Relaxed point defects in VLi3O4 (I-42m)

Each is one defect in a periodic cell, named by the atoms that it adds and removes. Nearby atoms may have rearranged, and its site needn't be the most stable one. Unless it was free, the lattice is the bulk crystal's, which may come from another functional.

One O vacancy (Li36O47V12), relaxed in r2SCAN+rVV10:
95
Lattice="-6.5963 -6.5963 -4.2869 6.5963 -6.5963 -4.2869 17.5901 -17.5901 0" pbc="T T T"
Li 15.427 -28.549 -8.54
V 13.233 -26.346 -8.54
Li 11.038 -24.151 -8.537
V 8.839 -21.961 -8.526
Li 6.622 -19.771 -8.538
V 4.428 -17.555 -8.523
Li 2.236 -15.355 -8.534
O 16.638 -27.326 -7.552
O 14.226 -25.356 -7.556
O 12.246 -22.94 -7.551
O 9.827 -20.958 -7.552
O 7.836 -18.553 -7.566
O 5.428 -16.566 -7.544
O 3.461 -14.146 -7.546
Li 19.823 -26.351 -6.404
Li 15.419 -26.342 -6.393
Li 13.234 -24.152 -6.386
Li 17.632 -24.148 -6.393
Li 11.035 -21.951 -6.386
Li 8.833 -19.755 -6.397
Li 6.639 -17.556 -6.394
Li 4.447 -15.361 -6.388
Li 8.835 -15.364 -6.404
Li 2.258 -13.256 -6.378
Li 6.645 -13.163 -6.393
Li 4.438 -10.961 -6.405
Li -0.064 -10.938 -6.38
O 3.197 -11.972 -5.284
O 1.222 -10.001 -5.284
O 12.09 -25.156 -5.241
O 16.428 -25.146 -5.241
O 20.806 -25.145 -5.244
O 14.454 -23.158 -5.234
O 18.833 -23.161 -5.239
O 10.028 -23.096 -5.241
O 7.623 -20.738 -5.244
O 12.026 -20.729 -5.238
O 16.421 -20.742 -5.242
O 5.645 -18.76 -5.242
O 10.039 -18.753 -5.247
O 14.44 -18.763 -5.242
O 12.015 -16.356 -5.235
O 3.231 -16.347 -5.236
O 7.627 -16.345 -5.24
O 1.246 -14.379 -5.226
O 5.649 -14.365 -5.238
O 10.032 -14.376 -5.231
O -1.182 -11.954 -5.223
O 7.628 -11.954 -5.238
O -3.147 -9.971 -5.235
O 5.646 -9.978 -5.248
Li 13.302 -21.88 -4.383
Li 17.637 -21.947 -4.251
V 11.03 -19.736 -4.255
V 15.434 -19.749 -4.255
Li 8.831 -17.552 -4.251
Li 4.434 -13.159 -4.261
V 2.22 -10.977 -4.282
V 6.634 -10.963 -4.255
Li 0.04 -8.768 -4.256
Li 4.437 -8.76 -4.253
V 2.231 -6.565 -4.252
Li 13.233 -17.551 -4.249
V 6.639 -15.356 -4.249
V 11.028 -15.363 -4.249
Li 8.832 -13.16 -4.245
V -2.142 -6.562 -4.25
O 14.435 -20.749 -3.275
O 18.842 -20.742 -3.266
O 12.021 -18.753 -3.265
O 16.421 -18.764 -3.268
O 10.04 -16.354 -3.259
O 14.443 -16.353 -3.254
O 7.624 -14.368 -3.252
O 12.018 -14.373 -3.259
O 5.632 -11.95 -3.272
O 3.209 -9.985 -3.3
O 7.62 -9.977 -3.261
O 1.243 -7.563 -3.268
O -1.155 -5.572 -3.263
O 3.218 -5.576 -3.26
O 10.035 -11.948 -3.249
O 5.617 -7.579 -3.195
Li 17.643 -19.747 -2.101
Li 15.437 -17.55 -2.094
Li 8.849 -15.357 -2.116
Li 13.232 -15.359 -2.103
Li 11.036 -13.158 -2.106
Li 6.631 -13.139 -2.12
Li 4.428 -10.952 -2.122
Li 8.829 -10.954 -2.103
Li 6.631 -8.766 -2.102
Li 4.428 -6.566 -2.101
Li 2.236 -4.361 -2.106
V 17.49 -17.695 -0.086
